Relaxed crystal structures

Ca3Bi2O7 (Cmc21), relaxed in r2SCAN:
{"group": "Cmc2_1", "cell": {"a": 20.144, "b": 5.811, "c": 6.051}, "sites": [["Ca", "4a", 0, 0.2299, 0], ["Ca", "8b", 0.1958, 0.2394, 0.1231], ["Bi", "8b", 0.1039, 0.2548, 0.5566], ["O", "4a", 0, 0.3892, 0.6286], ["O", "8b", 0.0772, 0.0591, 0.2464], ["O", "8b", 0.135, 0.444, 0.8538], ["O", "8b", 0.2047, 0.1306, 0.4993]]}

Sr2CaSbO6 (P21/c), relaxed in r2SCAN:
{"group": "P2_1/c", "cell": {"a": 5.819, "b": 5.956, "c": 10.132, "beta": 125.3}, "sites": [["Sr", "4e", 0.2603, 0.0445, 0.7474], ["Ca", "2a", 0, 0, 0], ["Sb", "2d", 0.5, 0, 0.5], ["O", "4e", 0.1824, 0.0303, 0.2693], ["O", "4e", 0.2696, 0.6934, 0.0407], ["O", "4e", 0.3607, 0.2321, 0.0503]]}

Ca5B3N6 (Im-3m), relaxed in r2SCAN:
{"group": "Im-3m", "cell": {"a": 7.343}, "sites": [["Ca", "2a", 0, 0, 0], ["Ca", "8c", 0.25, 0.25, 0.25], ["B", "6b", 0, 0.5, 0.5], ["N", "12e", 0.3174, 0, 0]]}

Tl3Ca4O9 (C2/m), relaxed in r2SCAN:
{"group": "C2/m", "cell": {"a": 11.145, "b": 3.353, "c": 12.224, "beta": 102.22}, "sites": [["Tl", "2a", 0, 0, 0], ["Tl", "4i", 0.1493, 0, 0.5625], ["Ca", "4i", 0.2388, 0, 0.873], ["Ca", "4i", 0.4542, 0, 0.7161], ["O", "2d", 0, 0.5, 0.5], ["O", "4i", 0.0956, 0, 0.7144], ["O", "4i", 0.123, 0, 0.1632], ["O", "4i", 0.1912, 0, 0.399], ["O", "4i", 0.376, 0, 0.055]]}

Ca5Sn3H (I4/mcm), relaxed in r2SCAN:
{"group": "I4/mcm", "cell": {"a": 8.163, "c": 14.96}, "sites": [["Ca", "4c", 0, 0, 0], ["Ca", "16l", 0.1617, 0.6617, 0.1517], ["Sn", "4a", 0, 0, 0.25], ["Sn", "8h", 0.3742, 0.8742, 0], ["H", "4b", 0, 0.5, 0.25]]}

Ca2Ga2O5 (Ima2), relaxed in r2SCAN:
{"group": "Ima2", "cell": {"a": 14.58, "b": 5.571, "c": 5.352}, "sites": [["Ca", "8c", 0.1071, 0.0276, 0], ["Ga", "4a", 0, 0, 0.4883], ["Ga", "4b", 0.25, 0.5707, 0.0353], ["O", "4b", 0.25, 0.6237, 0.3853], ["O", "8c", 0.0142, 0.7457, 0.24], ["O", "8c", 0.1411, 0.0701, 0.4578]]}

Ca2CdN2 (I4/mmm), relaxed in r2SCAN:
{"group": "I4/mmm", "cell": {"a": 3.571, "c": 13.432}, "sites": [["Ca", "4e", 0, 0, 0.3305], ["Cd", "2a", 0, 0, 0], ["N", "4e", 0, 0, 0.1528]]}
